Relaxed point defects in Cu2SiSe2S (Cmc21)

Each is one defect in a periodic cell, named by the atoms that it adds and removes. Nearby atoms may have rearranged, and its site needn't be the most stable one. Unless it was free, the lattice is the bulk crystal's, which may come from another functional.

One S vacancy (Cu24S11Se24Si12, charge -2), loosely relaxed in r2SCAN:
71
Lattice="11.4252 0 0 0 0 12.4506 5.7126 -9.8623 6.2253" pbc="T T T"
Se 1.82 -0.979 0.634
Se 9.597 -0.985 0.635
S 5.705 -1.025 0.888
Cu 3.994 -4.416 3.037
Cu 7.453 -4.414 3.027
Cu 1.751 -1.051 3.045
Cu 9.699 -1.04 3.046
Si 11.428 -4.326 3.187
Si 5.713 -1.071 3.172
Se 9.557 -5.385 3.83
Se 13.298 -5.388 3.825
Se 3.837 -2.12 3.834
Se 7.592 -2.116 3.818
S 5.722 -5.563 3.865
S 11.427 -2.25 3.955
Cu 6.97 -8.459 6.107
Cu 15.91 -8.467 6.103
Cu 9.652 -5.457 6.248
Cu 13.193 -5.455 6.246
Cu 4.102 -2.492 6.221
Cu 7.276 -2.484 6.191
Si 11.415 -8.833 6.262
Si 11.425 -2.264 6.251
Se 9.517 -7.805 6.869
Se 13.319 -7.805 6.854
Se 1.918 -1.252 6.853
Se 9.513 -1.256 6.866
Si 5.72 -6.554 6.963
Se 3.975 -4.845 6.963
Se 7.447 -4.831 6.957
S 11.427 -4.312 7.101
S 5.703 -1.047 7.095
Cu 13.163 -7.714 9.238
Cu 1.703 -1.073 9.228
Cu 9.736 -1.068 9.244
Cu 9.703 -7.701 9.257
Si 5.713 -7.333 9.253
Cu 3.952 -4.345 9.27
Cu 7.489 -4.336 9.269
Si 11.428 -4.331 9.394
Si 5.712 -1.035 9.368
Se 7.534 -8.58 9.955
Se 15.321 -8.574 9.963
Se 9.567 -5.398 10.035
Se 13.285 -5.405 10.03
Se 3.823 -2.068 10.016
Se 7.601 -2.06 10.023
S 11.428 -8.859 10.184
S 11.426 -2.264 10.195
S 5.718 -5.384 10.313
Cu 7.421 -8.783 12.335
Cu 15.408 -8.801 12.348
Cu 9.729 -5.441 12.416
Cu 13.106 -5.438 12.412
Cu 3.907 -2.094 12.413
Cu 7.498 -2.086 12.421
Si 11.423 -8.839 12.471
Si 5.706 -5.439 12.49
Si 11.421 -2.158 12.494
Se 9.554 -7.765 13.11
Se 13.292 -7.762 13.114
Se 3.8 -4.404 13.127
Se 7.613 -4.403 13.116
S 5.711 -7.537 13.232
S 11.422 -4.21 13.347
Cu 9.676 -7.682 15.505
Cu 13.179 -7.696 15.514
Si 5.715 -7.474 15.488
Se 7.539 -8.649 16.184
Se 15.314 -8.645 16.191
S 11.415 -8.847 16.407

One S vacancy (Cu24S11Se24Si12, charge -3, atomic moments summing to 0.5 μB), loosely relaxed in r2SCAN:
71
Lattice="11.4252 0 0 0 0 12.4506 5.7126 -9.8623 6.2253" pbc="T T T"
Se 1.819 -0.981 0.621
S 5.709 -0.964 0.884
Cu 3.974 -4.44 3.038
Cu 7.465 -4.431 3.021
Cu 1.74 -1.053 3.031
Cu 9.717 -1.037 3.029
Si 5.715 -1.073 3.123
Si 11.428 -4.348 3.19
Se 9.559 -5.404 3.843
Se 13.29 -5.41 3.849
Se 3.838 -2.122 3.797
Se 7.599 -2.114 3.781
S 5.721 -5.566 3.86
S 11.428 -2.267 3.951
Cu 6.973 -8.425 6.141
Cu 15.86 -8.42 6.15
Cu 7.311 -2.466 6.148
Cu 4.12 -2.492 6.176
Si 11.431 -2.276 6.249
Si 11.414 -8.69 6.303
Cu 13.219 -5.477 6.29
Cu 9.606 -5.45 6.282
Se 1.926 -1.266 6.841
Se 9.389 -7.788 6.89
Se 13.452 -7.81 6.889
Se 9.525 -1.257 6.864
Si 5.715 -6.579 6.968
Se 3.988 -4.791 6.963
Se 7.421 -4.764 6.95
S 5.716 -1.064 7.021
S 11.425 -4.33 7.097
Si 5.708 -7.35 9.236
Cu 1.718 -1.095 9.216
Cu 9.718 -1.088 9.246
Cu 9.659 -7.717 9.261
Cu 13.179 -7.722 9.253
Cu 3.966 -4.335 9.276
Cu 7.475 -4.334 9.265
Si 5.713 -0.996 9.322
Si 11.427 -4.343 9.389
Se 7.509 -8.603 9.992
Se 15.327 -8.592 9.996
Se 9.561 -5.4 10.036
Se 13.292 -5.403 10.034
Se 3.839 -2.057 10.017
Se 7.584 -2.059 10.016
S 11.417 -8.859 10.162
S 11.427 -2.271 10.179
S 5.718 -5.402 10.312
Si 11.423 -8.857 12.447
Cu 7.425 -8.785 12.366
Cu 15.413 -8.794 12.371
Cu 9.724 -5.448 12.419
Cu 13.112 -5.445 12.418
Cu 3.925 -2.069 12.421
Cu 7.491 -2.046 12.415
Si 5.708 -5.442 12.489
Si 11.428 -2.17 12.482
Se 9.563 -7.774 13.117
Se 13.284 -7.772 13.117
Se 3.805 -4.398 13.124
Se 7.608 -4.389 13.106
Se 9.608 -0.996 13.072
S 5.713 -7.535 13.248
S 11.423 -4.226 13.351
Cu 9.682 -7.707 15.523
Cu 13.173 -7.715 15.524
Si 5.716 -7.488 15.505
Se 7.533 -8.669 16.194
Se 15.317 -8.661 16.196
S 11.421 -8.863 16.424

One Se vacancy (Cu24S12Se23Si12, charge -2), loosely relaxed in r2SCAN:
71
Lattice="11.4252 0 0 0 0 12.4506 5.7126 -9.8623 6.2253" pbc="T T T"
Se 1.84 -1.104 0.744
S 5.71 -0.982 0.866
Cu 3.934 -4.265 3.033
Cu 7.435 -4.458 3.05
Cu 9.662 -1.119 3.085
Si 5.682 -1.044 3.15
Si 11.428 -4.305 3.164
Cu 1.562 -0.453 3.168
Se 3.701 -1.921 3.749
Se 9.574 -5.428 3.779
Se 13.302 -5.371 3.796
Se 7.516 -2.17 3.786
S 5.64 -5.502 3.94
S 11.427 -2.239 3.975
Cu 7.291 -8.707 6.107
Cu 3.978 -2.153 6.123
Cu 15.498 -8.707 6.163
Si 5.687 -5.602 6.208
Cu 9.662 -5.43 6.184
Cu 13.193 -5.396 6.194
Cu 7.403 -2.165 6.173
Si 11.395 -2.234 6.248
Si 11.408 -8.781 6.27
Se 9.517 -7.753 6.917
Se 13.304 -7.735 6.871
Se 7.539 -4.454 6.893
Se 3.877 -4.415 6.922
Se 1.84 -1.152 6.881
Se 9.527 -1.2 6.945
S 5.701 -7.496 7.084
S 11.427 -4.283 7.09
S 5.697 -0.979 7.095
Cu 10.275 -7.452 9.123
Cu 13.242 -7.675 9.264
Cu 4.277 -4.554 9.303
Cu 7.296 -4.492 9.279
Cu 9.672 -1.171 9.332
Cu 1.743 -1.122 9.28
Si 11.469 -4.332 9.388
Si 5.685 -1.053 9.379
Si 6.169 -8.356 10.003
Se 9.575 -5.378 10.023
Se 13.361 -5.383 10.017
Se 3.849 -2.191 10.004
Se 7.534 -2.168 10.016
Se 15.28 -8.75 10.1
S 11.544 -8.879 10.223
S 11.434 -2.286 10.217
S 5.849 -5.93 10.268
Cu 7.127 -8.924 11.96
Si 5.756 -5.589 12.418
Cu 9.703 -5.468 12.429
Cu 13.183 -5.397 12.406
Cu 7.423 -2.17 12.406
Cu 3.932 -2.099 12.401
Si 11.392 -8.781 12.503
Cu 15.309 -8.746 12.463
Si 11.427 -2.199 12.521
Se 9.424 -7.824 12.969
Se 7.592 -4.467 13.135
Se 3.9 -4.439 13.089
Se 9.54 -1.156 13.14
Se 13.228 -7.689 13.185
S 5.714 -7.604 13.337
S 11.429 -4.27 13.335
Cu 9.636 -7.72 15.366
Cu 13.128 -7.69 15.574
Si 5.633 -7.557 15.563
Se 7.525 -8.66 16.201
Se 15.234 -8.72 16.243
S 11.357 -8.855 16.414

One Se vacancy (Cu24S12Se23Si12, charge -1, atomic moments summing to 0.6 μB), loosely relaxed in r2SCAN:
71
Lattice="11.4252 0 0 0 0 12.4506 5.7126 -9.8623 6.2253" pbc="T T T"
Se 1.817 -1.077 0.857
S 5.699 -0.979 0.86
Cu 7.446 -4.463 3.043
Cu 3.939 -4.282 3.066
Cu 9.65 -1.156 3.092
Si 5.689 -1.049 3.144
Si 11.423 -4.333 3.16
Cu 1.549 -0.444 3.357
Se 9.566 -5.446 3.779
Se 13.303 -5.384 3.792
Se 7.514 -2.179 3.8
Se 3.721 -1.934 3.775
S 5.662 -5.541 3.923
S 11.409 -2.274 3.994
Cu 7.317 -8.724 6.118
Cu 3.988 -2.163 6.146
Cu 15.478 -8.707 6.152
Si 5.7 -5.616 6.221
Cu 9.678 -5.437 6.178
Cu 13.183 -5.396 6.19
Cu 7.398 -2.168 6.184
Si 11.406 -8.783 6.257
Si 11.391 -2.25 6.259
Se 9.52 -7.752 6.914
Se 13.304 -7.734 6.856
Se 7.551 -4.468 6.884
Se 3.877 -4.438 6.917
Se 9.532 -1.201 6.947
Se 1.833 -1.143 6.864
S 5.709 -7.528 7.104
S 11.429 -4.284 7.108
S 5.696 -0.98 7.105
Cu 10.303 -7.428 9.107
Cu 13.2 -7.638 9.237
Cu 4.221 -4.542 9.301
Cu 7.312 -4.485 9.271
Cu 9.709 -1.158 9.331
Cu 1.786 -1.116 9.27
Si 11.463 -4.308 9.409
Si 5.703 -1.067 9.384
Si 6.052 -8.23 9.885
Se 15.244 -8.756 10.046
Se 9.573 -5.37 10.027
Se 13.354 -5.366 10.022
Se 3.86 -2.194 10.027
Se 7.562 -2.167 10.013
S 11.546 -8.884 10.213
S 11.47 -2.254 10.246
S 5.825 -5.879 10.277
Cu 7.055 -8.981 11.843
Cu 15.371 -8.77 12.406
Si 5.733 -5.544 12.445
Cu 9.711 -5.47 12.427
Cu 13.17 -5.398 12.411
Cu 7.412 -2.157 12.395
Cu 3.889 -2.083 12.433
Si 11.392 -8.791 12.486
Si 11.418 -2.176 12.549
Se 9.431 -7.825 12.952
Se 13.247 -7.709 13.14
Se 7.588 -4.458 13.122
Se 3.876 -4.424 13.12
Se 9.521 -1.146 13.142
S 5.703 -7.582 13.321
S 11.429 -4.257 13.332
Cu 9.668 -7.729 15.352
Cu 13.133 -7.692 15.518
Si 5.686 -7.606 15.579
Se 7.574 -8.675 16.215
Se 15.25 -8.706 16.224
S 11.385 -8.866 16.401

One Si vacancy (Cu24S12Se24Si11, charge -4), relaxed in r2SCAN:
71
Lattice="11.4252 0 0 0 0 12.4506 5.7126 -9.8623 6.2253" pbc="T T T"
S 5.715 -0.986 0.886
Cu 3.983 -4.433 3.053
Cu 7.454 -4.429 3.059
Cu 1.765 -1 3.147
Cu 9.701 -1.004 3.127
Si 11.432 -4.323 3.185
Si 5.723 -1.076 3.182
Se 9.57 -5.413 3.828
Se 13.292 -5.414 3.831
Se 3.852 -2.148 3.803
Se 7.59 -2.148 3.804
S 5.714 -5.573 3.934
S 11.434 -2.267 3.956
Cu 7.38 -8.688 6.117
Cu 15.46 -8.691 6.115
Si 5.702 -5.659 6.237
Cu 9.639 -5.458 6.235
Cu 13.193 -5.448 6.241
Si 11.418 -2.251 6.246
Cu 3.982 -2.17 6.191
Cu 7.421 -2.175 6.185
Si 11.419 -8.775 6.29
Se 9.537 -7.775 6.943
Se 13.304 -7.769 6.936
Se 3.88 -4.456 6.926
Se 7.529 -4.462 6.921
Se 1.845 -1.154 6.889
Se 9.56 -1.171 6.897
S 5.706 -7.546 7.067
S 11.42 -4.297 7.1
S 5.709 -0.988 7.105
Cu 7.411 -4.455 9.337
Cu 4.025 -4.44 9.345
Cu 1.735 -1.139 9.267
Cu 9.718 -1.136 9.271
Cu 9.591 -7.9 9.387
Cu 13.301 -7.886 9.374
Si 11.428 -4.374 9.407
Si 5.721 -1.045 9.383
Se 7.459 -8.61 9.935
Se 15.414 -8.623 9.956
Se 9.561 -5.47 9.995
Se 13.299 -5.458 9.999
Se 3.849 -2.103 10.032
Se 7.591 -2.113 10.018
S 11.438 -8.889 10.214
S 11.432 -2.291 10.2
S 5.711 -5.584 10.284
Cu 7.387 -8.721 12.246
Cu 15.416 -8.746 12.268
Si 5.704 -5.44 12.347
Cu 9.685 -5.439 12.386
Cu 13.13 -5.433 12.392
Cu 3.954 -2.125 12.424
Cu 7.459 -2.129 12.408
Si 11.415 -8.799 12.478
Si 11.423 -2.212 12.497
Se 9.538 -7.759 13.122
Se 13.291 -7.752 13.121
Se 3.825 -4.43 13.145
Se 7.579 -4.429 13.15
Se 9.572 -1.138 13.145
Se 1.844 -1.131 13.151
S 5.701 -7.525 13.274
S 11.413 -4.272 13.346
Cu 9.722 -7.695 15.495
Cu 13.153 -7.696 15.495
Si 5.718 -7.591 15.497
Se 7.578 -8.689 16.188
Se 15.282 -8.692 16.186
S 11.433 -8.86 16.425

One Si vacancy (Cu24S12Se24Si11, charge -3, atomic moments summing to 0.8 μB), relaxed in r2SCAN:
71
Lattice="11.4252 0 0 0 0 12.4506 5.7126 -9.8623 6.2253" pbc="T T T"
S 5.71 -0.988 0.871
Cu 3.984 -4.425 3.062
Cu 7.454 -4.423 3.067
Cu 1.77 -1.046 3.118
Cu 9.686 -1.041 3.122
Si 11.43 -4.336 3.18
Si 5.717 -1.051 3.155
Se 9.564 -5.414 3.823
Se 13.295 -5.415 3.826
Se 3.857 -2.131 3.808
Se 7.575 -2.13 3.802
S 5.714 -5.573 3.945
S 11.43 -2.286 3.964
Cu 7.372 -8.693 6.115
Cu 15.472 -8.696 6.115
Si 5.709 -5.651 6.246
Cu 9.645 -5.456 6.228
Cu 13.195 -5.446 6.235
Cu 3.989 -2.177 6.193
Cu 7.416 -2.17 6.185
Si 11.422 -8.779 6.283
Si 11.418 -2.255 6.257
Se 9.535 -7.771 6.93
Se 13.313 -7.768 6.922
Se 3.879 -4.46 6.927
Se 7.54 -4.457 6.915
Se 1.853 -1.17 6.891
Se 9.557 -1.178 6.896
S 5.712 -7.546 7.075
S 11.421 -4.304 7.103
S 5.707 -0.979 7.103
Cu 4.044 -4.442 9.341
Cu 7.388 -4.437 9.325
Cu 1.733 -1.14 9.268
Cu 9.726 -1.138 9.27
Cu 9.558 -7.863 9.369
Cu 13.318 -7.849 9.354
Si 11.426 -4.379 9.402
Si 5.72 -1.041 9.387
Se 7.444 -8.682 9.99
Se 15.429 -8.675 9.985
Se 9.542 -5.444 10.001
Se 13.307 -5.439 10.006
Se 3.849 -2.108 10.018
Se 7.594 -2.104 10.014
S 11.435 -8.85 10.189
S 11.432 -2.304 10.2
S 5.718 -5.6 10.289
Cu 7.382 -8.725 12.297
Cu 15.416 -8.737 12.294
Si 5.709 -5.425 12.355
Cu 9.681 -5.431 12.39
Cu 13.145 -5.422 12.396
Cu 3.953 -2.129 12.405
Cu 7.459 -2.128 12.401
Si 11.415 -8.794 12.477
Si 11.42 -2.226 12.498
Se 9.535 -7.751 13.113
Se 13.294 -7.744 13.112
Se 1.847 -1.139 13.134
Se 9.57 -1.143 13.137
Se 3.83 -4.421 13.152
Se 7.583 -4.419 13.156
S 5.698 -7.517 13.289
S 11.416 -4.284 13.343
Cu 9.712 -7.695 15.492
Cu 13.16 -7.699 15.492
Si 5.717 -7.594 15.515
Se 7.577 -8.694 16.19
Se 15.283 -8.696 16.189
S 11.429 -8.849 16.426

One interstitial S atom (Cu24S13Se24Si12, charge -2), loosely relaxed in r2SCAN:
73
Lattice="11.4252 0 0 0 0 12.4506 5.7126 -9.8623 6.2253" pbc="T T T"
S 5.654 -0.978 0.878
Cu 7.717 -4.228 2.937
Cu 4.071 -4.342 3.048
Cu 9.847 -1.043 3.034
Cu 1.773 -1.104 3.075
Si 11.523 -4.38 3.17
Si 5.727 -0.999 3.154
Se 9.628 -5.386 3.816
Se 13.395 -5.437 3.821
S 5.987 -5.257 3.789
Se 3.877 -2.072 3.831
Se 7.649 -1.976 3.751
S 11.501 -2.318 3.951
S 4.378 -7.124 5.238
Si 5.597 -5.584 6.137
Cu 7.328 -2.18 6.103
Cu 9.606 -5.401 6.213
Si 11.428 -2.299 6.241
Cu 3.96 -2.078 6.213
Si 11.311 -8.783 6.303
Cu 7.379 -8.738 6.276
Cu 13.228 -5.431 6.25
Se 7.497 -4.429 6.845
Se 9.526 -1.284 6.777
Se 13.208 -7.814 6.931
Se 9.472 -7.716 6.96
Se 3.854 -4.336 6.981
Se 1.813 -1.185 6.97
S 11.426 -4.342 7.099
S 5.702 -0.934 7.102
S 5.999 -7.445 7.51
Cu 9.67 -1.533 9.145
Cu 7.432 -4.434 9.209
Cu 13.271 -7.76 9.32
Cu 9.665 -7.725 9.343
Cu 4.047 -4.377 9.342
Si 11.459 -4.391 9.372
Cu 1.673 -1.034 9.351
Si 5.666 -1.004 9.38
Si 5.852 -7.616 9.569
Se 9.563 -5.41 10.02
Se 13.342 -5.434 10.002
Se 7.489 -2.162 10.003
Se 3.796 -2.067 10.023
Se 15.365 -8.693 10.141
S 11.446 -8.815 10.215
S 11.446 -2.349 10.208
Se 7.657 -8.758 10.253
S 5.753 -5.54 10.304
Cu 9.7 -5.456 12.406
Cu 13.148 -5.391 12.372
Cu 3.952 -2.126 12.39
Cu 7.392 -2.065 12.37
Si 11.367 -8.746 12.501
Cu 15.402 -8.72 12.53
Si 5.723 -5.487 12.537
Si 11.411 -2.259 12.486
Cu 7.324 -8.72 12.604
Se 7.617 -4.369 13.047
Se 13.222 -7.676 13.11
Se 3.836 -4.402 13.13
Se 1.84 -1.178 13.149
Se 9.553 -1.172 13.115
Se 9.498 -7.722 13.208
S 11.429 -4.294 13.335
S 5.66 -7.458 13.422
Cu 13.093 -7.741 15.535
Cu 9.533 -7.71 15.606
Se 15.122 -9.062 15.653
Si 5.463 -7.443 15.891
Se 7.403 -8.625 16.351
S 11.322 -8.826 16.461
Cu 14.871 -9.119 18.051

One interstitial S atom (Cu24S13Se24Si12, charge -1, atomic moments summing to 0.8 μB), loosely relaxed in r2SCAN:
73
Lattice="11.4252 0 0 0 0 12.4506 5.7126 -9.8623 6.2253" pbc="T T T"
S 5.657 -0.982 0.884
Cu 7.72 -4.21 2.958
Cu 9.837 -1.033 3.031
Cu 4.078 -4.332 3.052
Cu 1.749 -1.102 3.074
Si 11.5 -4.367 3.16
Si 5.721 -0.995 3.162
Se 9.622 -5.393 3.818
Se 13.374 -5.422 3.799
S 5.994 -5.246 3.803
Se 3.867 -2.065 3.828
Se 7.649 -1.969 3.756
S 11.481 -2.312 3.963
S 4.305 -7.037 5.104
Cu 14.975 -9.004 5.71
Cu 7.34 -2.198 6.106
Si 5.604 -5.595 6.159
Cu 9.614 -5.418 6.212
Cu 13.216 -5.418 6.231
Cu 3.967 -2.091 6.208
Si 11.332 -8.796 6.295
Cu 7.371 -8.701 6.272
Si 11.434 -2.284 6.251
Se 9.517 -1.267 6.779
Se 7.505 -4.451 6.856
Se 13.214 -7.784 6.956
Se 9.494 -7.724 6.956
Se 3.849 -4.352 6.979
Se 1.825 -1.175 6.968
S 11.42 -4.332 7.094
S 5.712 -0.956 7.111
S 5.886 -7.484 7.45
Cu 9.644 -1.559 9.125
Cu 7.437 -4.445 9.215
Cu 13.266 -7.759 9.342
Cu 9.673 -7.723 9.336
Cu 4.036 -4.386 9.337
Cu 1.677 -1.037 9.349
Si 11.461 -4.394 9.37
Si 5.665 -1.015 9.386
Si 5.835 -7.603 9.548
Se 9.565 -5.412 10.015
Se 13.337 -5.439 10.017
Se 7.479 -2.18 10.022
Se 3.792 -2.075 10.023
Se 15.361 -8.689 10.135
S 11.442 -8.814 10.231
Se 7.647 -8.738 10.217
S 11.44 -2.349 10.2
S 5.747 -5.538 10.295
Cu 9.704 -5.463 12.394
Cu 13.13 -5.403 12.389
Cu 3.95 -2.128 12.392
Cu 7.377 -2.103 12.392
Si 11.379 -8.769 12.515
Cu 15.405 -8.726 12.524
Si 5.709 -5.489 12.538
Si 11.417 -2.246 12.475
Cu 7.34 -8.716 12.575
Se 13.242 -7.693 13.129
Se 3.826 -4.407 13.133
Se 7.612 -4.4 13.063
Se 1.837 -1.156 13.147
Se 9.532 -1.173 13.109
Se 9.513 -7.728 13.206
S 11.413 -4.279 13.329
S 5.657 -7.478 13.427
Cu 13.156 -7.77 15.536
Cu 9.556 -7.714 15.6
Se 15.164 -9.117 15.752
Si 5.514 -7.429 15.833
Se 7.415 -8.622 16.351
S 11.349 -8.829 16.461

One interstitial Se atom (Cu24S12Se25Si12, charge -2), loosely relaxed in r2SCAN:
73
Lattice="11.4252 0 0 0 0 12.4506 5.7126 -9.8623 6.2253" pbc="T T T"
S 5.743 -0.96 0.84
Cu 1.667 -1.109 2.995
Cu 9.689 -1.204 3.086
Si 5.714 -0.941 3.124
Cu 7.367 -4.412 3.235
Si 11.331 -4.394 3.156
Cu 3.979 -4.398 3.267
Se 13.167 -5.499 3.724
Se 3.834 -1.936 3.73
Se 7.52 -2.079 3.84
Se 9.475 -5.422 3.888
S 5.723 -5.728 3.999
S 11.422 -2.344 3.978
Cu 7.669 -8.983 6.037
Se 3.686 -4.194 5.972
Cu 15.451 -8.795 6.144
Si 11.471 -8.771 6.249
Cu 13.025 -5.451 6.155
Cu 7.345 -2.233 6.213
Cu 3.927 -1.865 6.196
Cu 9.523 -5.434 6.287
Si 11.358 -2.3 6.264
Si 5.488 -5.752 6.422
S 5.959 -7.91 6.893
Se 9.576 -7.778 6.905
Se 13.339 -7.73 6.91
Se 9.485 -1.239 6.901
Se 1.741 -1.126 6.904
Se 7.378 -4.516 6.97
S 11.331 -4.328 7.142
S 5.722 -0.909 7.105
Cu 4.021 -3.553 8.224
Se 4.245 -5.911 8.299
Cu 9.592 -7.727 9.309
Si 5.585 -7.535 9.261
Cu 1.685 -1.232 9.286
Cu 9.66 -1.176 9.269
Cu 13.245 -7.68 9.357
Cu 7.306 -4.407 9.353
Si 5.702 -0.988 9.377
Si 11.314 -4.396 9.45
Se 7.474 -8.701 9.956
Se 9.414 -5.416 10.038
Se 3.856 -2.112 10.016
Se 7.54 -2.103 10.035
Se 15.276 -8.813 10.079
Se 13.172 -5.356 10.125
S 11.424 -8.757 10.179
S 11.355 -2.318 10.208
S 5.902 -5.65 10.632
Cu 7.386 -8.718 12.318
Cu 15.463 -8.805 12.434
Cu 9.616 -5.424 12.417
Cu 4.104 -2.292 12.403
Cu 7.431 -2.164 12.408
Si 11.449 -8.736 12.456
Cu 13.19 -5.392 12.499
Si 11.401 -2.288 12.479
Si 5.818 -5.51 12.7
Se 9.548 -7.739 13.105
Se 13.339 -7.727 13.099
Se 1.916 -1.349 13.088
Se 9.558 -1.206 13.154
Se 3.895 -4.479 13.312
Se 7.641 -4.377 13.341
S 11.378 -4.324 13.339
S 5.729 -7.604 13.391
Cu 13.181 -7.777 15.456
Cu 9.696 -7.656 15.485
Si 5.748 -7.704 15.607
Se 7.639 -8.8 16.14
Se 15.276 -8.762 16.223
S 11.424 -8.814 16.413

One interstitial Se atom (Cu24S12Se25Si12, charge -1, atomic moments summing to 0.8 μB), loosely relaxed in r2SCAN:
73
Lattice="11.4252 0 0 0 0 12.4506 5.7126 -9.8623 6.2253" pbc="T T T"
S 5.734 -0.979 0.857
Cu 1.615 -1.09 2.98
Si 11.325 -4.38 3.145
Cu 9.678 -1.184 3.09
Si 5.727 -0.959 3.131
Cu 7.381 -4.422 3.214
Cu 3.951 -4.359 3.318
Se 13.167 -5.493 3.717
Se 3.8 -1.916 3.737
Se 9.486 -5.433 3.879
Se 7.524 -2.095 3.85
S 5.732 -5.73 3.994
S 11.406 -2.339 3.984
Se 3.717 -4.193 5.956
Cu 7.664 -8.984 6.068
Cu 13.012 -5.459 6.144
Cu 15.461 -8.791 6.162
Cu 7.357 -2.24 6.225
Cu 3.936 -1.878 6.185
Si 11.458 -8.787 6.255
Cu 9.564 -5.431 6.275
Si 11.357 -2.289 6.27
Si 5.547 -5.765 6.398
S 5.967 -7.902 6.928
Se 9.576 -7.774 6.908
Se 13.328 -7.742 6.903
Se 9.487 -1.218 6.899
Se 1.749 -1.126 6.909
Se 7.408 -4.528 6.969
S 5.728 -0.918 7.111
S 11.35 -4.314 7.151
Se 4.178 -5.875 8.219
Cu 4.001 -3.542 8.219
Cu 9.61 -7.726 9.308
Cu 13.22 -7.658 9.341
Si 5.603 -7.504 9.273
Cu 7.32 -4.408 9.348
Cu 1.688 -1.227 9.29
Cu 9.658 -1.161 9.269
Si 5.713 -0.995 9.386
Si 11.319 -4.394 9.46
Se 15.273 -8.77 10.048
Se 7.481 -8.691 9.958
Se 9.424 -5.425 10.043
Se 3.86 -2.111 10.03
Se 7.548 -2.111 10.042
Se 13.18 -5.351 10.138
S 11.427 -8.777 10.177
S 11.352 -2.314 10.206
S 5.863 -5.631 10.585
Cu 7.402 -8.723 12.316
Cu 15.451 -8.79 12.402
Cu 9.621 -5.436 12.418
Cu 4.094 -2.312 12.422
Cu 7.429 -2.171 12.415
Si 11.445 -8.744 12.459
Cu 13.191 -5.395 12.51
Si 11.396 -2.287 12.473
Si 5.813 -5.536 12.682
Se 9.547 -7.748 13.111
Se 13.334 -7.733 13.1
Se 1.914 -1.357 13.09
Se 9.554 -1.208 13.159
Se 3.899 -4.498 13.336
Se 7.633 -4.398 13.317
S 11.375 -4.322 13.334
S 5.731 -7.62 13.378
Cu 13.182 -7.779 15.458
Cu 9.696 -7.678 15.491
Si 5.746 -7.718 15.601
Se 7.635 -8.799 16.17
Se 15.273 -8.754 16.241
S 11.428 -8.823 16.419

One interstitial Si atom (Cu24S12Se24Si13, charge +2), relaxed in r2SCAN:
73
Lattice="11.4252 0 0 0 0 12.4506 5.7126 -9.8623 6.2253" pbc="T T T"
S 5.71 -0.937 0.909
Si 11.428 -0.035 1.852
Cu 3.967 -4.425 3.032
Cu 7.48 -4.4 3.009
Cu 1.805 -1.107 3.092
Cu 9.636 -1.099 3.081
Si 11.43 -4.387 3.188
Si 5.718 -1.015 3.171
Se 9.544 -5.417 3.8
Se 13.311 -5.422 3.803
Se 3.868 -2.14 3.797
Se 7.573 -2.13 3.806
S 5.73 -5.514 3.918
S 11.426 -2.332 4.027
Cu 7.327 -8.768 6.186
Cu 15.517 -8.769 6.206
Cu 9.663 -5.431 6.183
Cu 13.168 -5.431 6.186
Si 5.707 -5.348 6.17
Cu 3.973 -2.102 6.176
Cu 7.451 -2.085 6.184
Si 11.42 -8.763 6.26
Si 11.42 -2.236 6.314
Se 9.523 -7.742 6.899
Se 13.319 -7.741 6.898
Se 3.822 -4.382 6.896
Se 7.588 -4.373 6.887
Se 1.862 -1.16 6.922
Se 9.557 -1.15 6.925
S 5.715 -7.383 7.047
S 11.42 -4.301 7.091
S 5.707 -0.974 7.111
Si 5.716 -7.71 9.327
Cu 9.73 -7.689 9.271
Cu 13.128 -7.681 9.271
Cu 4.036 -4.428 9.269
Cu 7.413 -4.424 9.266
Si 11.428 -4.384 9.348
Cu 1.733 -1.114 9.294
Cu 9.712 -1.105 9.297
Si 5.717 -1.024 9.381
Se 9.541 -5.406 10.001
Se 13.319 -5.396 10.002
Se 3.847 -2.124 10.008
Se 7.587 -2.12 10.005
Se 7.65 -8.679 10.101
Se 15.201 -8.675 10.099
S 11.427 -8.843 10.219
S 5.722 -5.637 10.183
S 11.425 -2.305 10.161
Cu 4.222 -2.256 12.329
Cu 7.204 -2.238 12.325
Cu 9.695 -5.463 12.367
Cu 13.134 -5.46 12.367
Si 11.421 -2.409 12.379
Si 11.419 -8.792 12.509
Cu 7.436 -8.735 12.471
Cu 15.391 -8.721 12.462
Si 5.705 -5.543 12.457
Se 9.551 -7.733 13.148
Se 13.285 -7.728 13.15
Se 3.829 -4.478 13.111
Se 7.578 -4.466 13.094
Se 1.888 -1.255 13.066
Se 9.529 -1.26 13.07
S 5.71 -7.564 13.349
S 11.417 -4.355 13.326
Cu 9.715 -7.703 15.521
Cu 13.168 -7.716 15.523
Si 5.72 -7.598 15.619
Se 7.585 -8.686 16.256
Se 15.284 -8.684 16.272
S 11.431 -8.846 16.44
